Relaxed surfaces of Ni2NbIn (Fm-3m)

Miller indices refer to the conventional cell with roughly a = 6.2 Å. A slab's termination, or an adsorbate's site, needn't be the most stable one. Unless it was free, the lattice is the bulk crystal's, which may come from another functional.

A (110) slab (4 In, 4 Nb and 8 Ni atoms), relaxed in RPBE:
16
Lattice="4.414 0 0 0 6.2424 0 0 0 21.4011" pbc="T T F"
In 0 3.121 7.068
Nb 0 0 7.425
Ni 2.207 1.423 7.599
Ni 2.207 4.819 7.599
Ni 0 1.579 9.34
Ni 0 4.663 9.34
Nb 2.207 3.121 9.483
In 2.207 0 9.828
In 0 3.121 11.573
Nb 0 0 11.918
Ni 2.207 1.542 12.061
Ni 2.207 4.7 12.061
Ni 0 1.698 13.803
Ni 0 4.545 13.803
Nb 2.207 3.121 13.976
In 2.207 0 14.333

A (110) slab with CO added as an adsorbate (1 C, 8 In, 8 Nb, 16 Ni and 1 O atoms), relaxed in RPBE with the first 16 atoms held:
34
Lattice="4.414 6.2424 0 -4.414 6.2424 0 0 0 21.4011" pbc="T T F"
In 0 3.121 5.818
In 0 9.364 5.818
Nb 0 0 6.175
Nb 0 6.242 6.175
Ni -2.207 4.819 6.349
Ni 2.207 4.819 6.349
Ni -2.207 7.666 6.349
Ni 2.207 7.666 6.349
Ni 0 1.579 8.09
Ni 0 4.663 8.09
Ni 0 7.821 8.09
Ni 0 10.906 8.09
Nb -2.207 3.121 8.233
Nb 2.207 3.121 8.233
In -2.207 6.242 8.578
In 2.207 6.242 8.578
In -0.035 3.123 10.346
In 0.014 9.363 10.356
Nb 0.005 6.321 10.584
Nb 0.004 12.406 10.584
Ni 2.169 4.616 10.726
Ni -2.247 7.869 10.725
Ni -2.184 4.651 10.825
Ni 2.232 7.833 10.824
Ni 0.064 1.44 12.491
Ni 0.065 4.807 12.495
Ni 0.093 7.95 12.585
Ni 0.093 10.775 12.584
Nb 2.073 3.121 12.799
Nb -2.094 3.121 12.89
In 2.283 6.182 12.989
In -2.134 6.303 12.988
C 0.165 3.121 13.744
O -0.823 3.126 14.593

A (110) slab with CO added as an adsorbate (1 C, 8 In, 8 Nb, 16 Ni and 1 O atoms), relaxed in RPBE with the first 16 atoms held:
34
Lattice="4.414 6.2424 0 -4.414 6.2424 0 0 0 21.4011" pbc="T T F"
In 0 3.121 5.818
In 0 9.364 5.818
Nb 0 0 6.175
Nb 0 6.242 6.175
Ni -2.207 4.819 6.349
Ni 2.207 4.819 6.349
Ni -2.207 7.666 6.349
Ni 2.207 7.666 6.349
Ni 0 1.579 8.09
Ni 0 4.663 8.09
Ni 0 7.821 8.09
Ni 0 10.906 8.09
Nb -2.207 3.121 8.233
Nb 2.207 3.121 8.233
In -2.207 6.242 8.578
In 2.207 6.242 8.578
In 0.004 3.122 10.326
In -0.013 9.364 10.327
Nb 0.001 6.254 10.657
Nb 0.002 12.474 10.658
Ni -2.205 4.674 10.8
Ni 2.186 4.716 10.783
Ni -2.228 7.771 10.784
Ni 2.21 7.81 10.801
Ni 0.021 1.68 12.548
Ni 0.023 4.568 12.546
Ni 0.037 7.94 12.552
Ni 0.037 10.788 12.553
Nb 2.204 9.365 12.739
Nb -2.204 9.364 12.797
In -2.17 6.24 13.058
In 2.243 6.245 13.059
C 0.701 3.116 14.29
O 0.073 3.115 15.304
